Relaxed crystal structures

RbLiCdSe2 (I-4m2), relaxed in r2SCAN:
{"group": "I-4m2", "cell": {"a": 4.34, "c": 14.396}, "sites": [["Rb", "2a", 0, 0, 0], ["Li", "2c", 0, 0.5, 0.25], ["Cd", "2d", 0, 0.5, 0.75], ["Se", "4e", 0, 0, 0.3571]]}

AgCd2AlS4 (I-42m), relaxed in r2SCAN:
{"group": "I-42m", "cell": {"a": 5.818, "c": 10.997}, "sites": [["Ag", "2a", 0, 0, 0], ["Cd", "4d", 0, 0.5, 0.25], ["Al", "2b", 0, 0, 0.5], ["S", "8i", 0.2271, 0.2271, 0.3843]]}

AgCd2AlS4 (Pmn21), relaxed in r2SCAN:
{"group": "Pmn2_1", "cell": {"a": 8.157, "b": 6.903, "c": 6.623}, "sites": [["Cd", "4b", 0.2528, 0.3245, 0], ["Ag", "2a", 0, 0.8423, -0.0038], ["Al", "2a", 0, 0.1768, 0.4955], ["S", "2a", 0, 0.8679, 0.3823], ["S", "2a", 0, 0.1821, 0.8362], ["S", "4b", 0.2305, 0.3234, 0.3835]]}

Ag2CdSiS4 (I-4), relaxed in r2SCAN:
{"group": "I-4", "cell": {"a": 5.757, "c": 10.781}, "sites": [["Ag", "2a", 0, 0, 0], ["Si", "2b", 0, 0, 0.5], ["Cd", "2c", 0, 0.5, 0.25], ["Ag", "2d", 0, 0.5, 0.75], ["S", "8g", 0.2169, 0.2168, 0.3883]]}

HgCd3Te4 (P-43m), relaxed in r2SCAN:
{"group": "P-43m", "cell": {"a": 6.561}, "sites": [["Cd", "3c", 0, 0.5, 0.5], ["Hg", "1a", 0, 0, 0], ["Te", "4e", 0.2506, 0.2506, 0.2506]]}

MgCdSe2 (Pna21), relaxed in r2SCAN:
{"group": "Pna2_1", "cell": {"a": 7.411, "b": 8.544, "c": 6.956}, "sites": [["Mg", "4a", 0.0828, 0.1251, 0], ["Cd", "4a", 0.0846, 0.6248, 0.0005], ["Se", "4a", 0.0783, 0.1195, 0.3703], ["Se", "4a", 0.088, 0.6306, 0.3833]]}
